Relaxed structures: P42/ncm AuBr(001) on Pnma SrCaGe(001)

7 cells of AuBr(001) on 3 of SrCaGe(001), with [120] along [1-10]; the film is strained by +1.2% and −3.7% in the plane and +1.6% along its normal. The learned potential PET-MAD placed the film on the substrate, for up to three pairs of terminations. DFT then relaxed up to 6 Å on each side of the interface, with the rest of the substrate held and the rest of the film rigid, and the same atoms of each slab alone.

The interface (42 Au, 42 Br, 30 Ca, 30 Ge and 30 Sr atoms), relaxed in r2SCAN+rVV10:
174
Lattice="4.9227 8.089 0 -9.8453 8.089 0 0 0 53.76" pbc="T T F"
Sr -1.229 3.718 6.637
Sr -6.151 11.807 6.637
Sr -1.229 11.807 6.637
Ca -8.62 7.097 7.454
Ca -3.697 7.097 7.454
Ca 1.225 7.097 7.454
Ge -8.616 10.056 7.471
Ge -3.693 10.056 7.471
Ge 1.229 10.056 7.471
Ca -1.231 1.132 8.938
Ca -6.154 9.221 8.938
Ca -1.231 9.221 8.938
Ge -6.159 6.144 9.073
Ge -1.236 6.144 9.073
Ge 3.687 6.144 9.073
Sr -3.693 3.943 9.87
Sr 1.23 3.943 9.87
Sr -3.693 12.032 9.87
Sr -8.614 7.968 11.142
Sr -3.691 7.968 11.142
Sr 1.231 7.968 11.142
Ge -1.231 2.159 11.828
Ge -6.153 10.248 11.828
Ge -1.231 10.248 11.828
Ca -6.153 5.239 12.118
Ca -1.231 5.239 12.118
Ca -6.153 13.328 12.118
Ca 1.231 2.85 13.471
Ca -3.692 10.939 13.471
Ca 1.231 10.939 13.471
Ge -3.692 5.931 13.762
Ge 1.231 5.93 13.762
Ge -3.692 14.02 13.762
Sr -6.153 8.263 14.426
Sr -1.231 8.263 14.426
Sr 3.692 8.263 14.426
Sr -1.231 4.219 15.721
Sr -6.153 12.308 15.721
Sr -1.231 12.308 15.721
Ge -8.615 9.975 16.386
Ge -3.692 9.975 16.386
Ge 1.231 9.975 16.386
Ca -3.692 6.894 16.676
Ca 1.231 6.894 16.676
Ca -3.692 14.983 16.676
Ca -1.231 1.195 18.029
Ca -6.153 9.284 18.029
Ca -1.231 9.284 18.029
Ge -6.153 6.203 18.319
Ge -1.231 6.203 18.319
Ge 3.692 6.203 18.319
Sr -3.692 3.87 18.984
Sr 1.231 3.87 18.984
Sr -3.692 11.959 18.984
Sr -8.615 7.915 20.279
Sr -3.692 7.915 20.279
Sr 1.231 7.915 20.279
Ge -1.231 2.159 20.943
Ge -6.153 10.248 20.943
Ge -1.231 10.248 20.943
Ca -6.153 5.239 21.234
Ca -1.231 5.239 21.234
Ca -6.153 13.328 21.234
Ca 1.231 2.85 22.587
Ca -3.692 10.939 22.587
Ca 1.231 10.939 22.587
Ge -3.692 5.931 22.877
Ge 1.231 5.93 22.877
Ge -3.692 14.02 22.877
Sr -5.937 8.188 23.6
Sr 3.455 8.256 23.583
Sr -1.253 8.186 23.701
Sr -1.339 4.171 24.905
Sr -1.223 11.992 24.888
Sr -5.865 12.132 25.168
Ca -8.672 7.558 25.443
Ge -3.593 9.71 25.383
Ge 1.203 9.811 25.396
Ge 1.241 2.376 25.519
Ca 1.164 6.672 25.838
Ca -3.72 6.767 26.079
Ge -6.543 6.262 26.645
Ge 3.868 6.611 26.733
Ge -1.211 6.156 27.345
Ca -1.165 1.407 27.371
Ca -6.328 9.269 27.354
Ca -1.089 9.213 27.581
Br -5.527 11.612 28.534
Br -5.32 7.035 28.754
Br 2.539 7.158 28.841
Sr 1.248 4.198 29.099
Br -8.525 9.032 29.236
Sr -3.756 14.052 29.169
Br -0.616 11.567 29.388
Br -1.605 2.951 29.595
Sr -2.972 5.511 30.037
Br -2.543 8.639 30.171
Au 0.97 6.766 31.559
Au -6.701 12.969 31.708
Au -7.171 6.307 31.866
Au -1.234 11.754 31.889
Au -4.065 12.288 31.887
Au 0.427 4.188 32.081
Au -3.889 9.48 32.12
Au -0.875 8.884 32.153
Au -4.885 14.884 32.296
Au -7.476 10.561 32.426
Au -4.696 6.658 32.581
Au -3.582 4.21 32.845
Au -1.339 6.09 32.767
Br -1.649 2.528 33.075
Au 2.78 8.098 33.323
Br -8.375 8.477 33.695
Br -5.119 10.248 34.04
Br 0.326 9.101 34.277
Br -1.662 12.158 34.291
Br 2.731 5.924 34.493
Br -2.937 6.94 34.534
Br -3.659 3.99 36.687
Br -0.143 6.301 36.687
Br -5.769 7.457 36.687
Br 3.373 8.612 36.687
Br -2.253 9.768 36.687
Br -7.879 10.924 36.687
Br -4.363 13.235 36.687
Au -1.195 1.97 38.675
Au 2.322 4.281 38.675
Au -0.491 4.859 38.679
Au -3.304 5.437 38.675
Au -6.117 6.015 38.679
Au 3.025 7.17 38.679
Au 0.212 7.748 38.675
Au -2.6 8.326 38.679
Au -5.414 8.903 38.675
Au -8.226 9.482 38.679
Au 0.916 10.637 38.679
Au -1.898 11.215 38.675
Au -4.71 11.793 38.679
Au -4.008 14.681 38.675
Br -0.847 3.413 40.667
Br 2.669 5.724 40.667
Br -2.957 6.88 40.667
Br -8.583 8.035 40.667
Br 0.559 9.191 40.667
Br -5.066 10.346 40.667
Br -1.55 12.658 40.667
Br -3.654 3.985 43.003
Br -0.138 6.296 43.003
Br -5.764 7.451 43.003
Br 3.378 8.607 43.003
Br -2.247 9.762 43.003
Br -7.873 10.918 43.003
Br -4.357 13.229 43.003
Au -0.139 0.23 45.029
Au 0.561 3.121 45.026
Au -2.249 3.697 45.029
Au -5.065 4.277 45.026
Au 1.267 6.008 45.029
Au -1.549 6.588 45.026
Au -4.359 7.164 45.029
Au -7.175 7.744 45.026
Au 1.967 8.899 45.026
Au -0.842 9.475 45.029
Au -3.659 10.055 45.026
Au -6.468 10.63 45.029
Au -2.952 12.942 45.029
Au -5.769 13.521 45.026
Br -0.844 3.416 47.063
Br 2.673 5.727 47.063
Br -2.953 6.882 47.063
Br -8.579 8.038 47.063
Br 0.563 9.193 47.063
Br -5.063 10.349 47.063
Br -1.547 12.66 47.063

The strained slab of P42/ncm AuBr(001) alone (42 Au and 42 Br atoms), relaxed in r2SCAN+rVV10:
84
Lattice="4.9227 8.089 0 -9.8453 8.089 0 0 0 30.24" pbc="T T F"
Br -3.648 4.009 6.739
Br -0.132 6.321 6.739
Br -5.757 7.477 6.739
Br 3.384 8.632 6.739
Br -2.242 9.788 6.739
Br -7.867 10.943 6.739
Br -4.351 13.254 6.739
Au -0.134 0.251 8.774
Au 0.573 3.138 8.772
Au -2.243 3.717 8.774
Au -5.054 4.294 8.772
Au 1.274 6.029 8.774
Au -1.537 6.605 8.772
Au -4.353 7.184 8.774
Au -7.164 7.761 8.772
Au 1.978 8.916 8.772
Au -0.836 9.495 8.774
Au -3.647 10.072 8.772
Au -6.462 10.651 8.774
Au -2.946 12.962 8.774
Au -5.757 13.539 8.772
Br -0.834 3.426 10.8
Br 2.683 5.738 10.799
Br -2.943 6.894 10.8
Br -8.57 8.05 10.799
Br 0.572 9.205 10.799
Br -5.054 10.361 10.799
Br -1.538 12.671 10.8
Br -3.653 4.007 13.125
Br -0.137 6.318 13.125
Br -5.763 7.474 13.125
Br 3.379 8.629 13.125
Br -2.246 9.785 13.125
Br -7.872 10.94 13.125
Br -4.356 13.252 13.125
Au -1.188 1.987 15.114
Au 2.328 4.298 15.114
Au -0.484 4.876 15.117
Au -3.298 5.454 15.114
Au -6.11 6.032 15.117
Au 3.032 7.187 15.117
Au 0.218 7.765 15.114
Au -2.594 8.343 15.117
Au -5.407 8.92 15.114
Au -8.22 9.498 15.117
Au 0.922 10.654 15.117
Au -1.891 11.231 15.114
Au -4.704 11.809 15.117
Au -4.001 14.698 15.114
Br -0.84 3.43 17.106
Br 2.676 5.741 17.106
Br -2.95 6.896 17.106
Br -8.576 8.052 17.106
Br 0.566 9.208 17.106
Br -5.06 10.363 17.106
Br -1.544 12.674 17.106
Br -3.647 4.001 19.442
Br -0.131 6.313 19.442
Br -5.757 7.468 19.442
Br 3.385 8.624 19.442
Br -2.241 9.779 19.442
Br -7.867 10.935 19.442
Br -4.351 13.246 19.442
Au -0.133 0.247 21.467
Au 0.567 3.138 21.465
Au -2.242 3.714 21.467
Au -5.059 4.294 21.465
Au 1.274 6.025 21.467
Au -1.543 6.605 21.465
Au -4.352 7.181 21.467
Au -7.168 7.761 21.465
Au 1.974 8.916 21.465
Au -0.836 9.492 21.467
Au -3.652 10.072 21.465
Au -6.462 10.647 21.467
Au -2.946 12.959 21.467
Au -5.762 13.538 21.465
Br -0.837 3.432 23.502
Br 2.679 5.743 23.502
Br -2.947 6.899 23.502
Br -8.573 8.055 23.502
Br 0.57 9.21 23.502
Br -5.056 10.366 23.502
Br -1.54 12.677 23.502
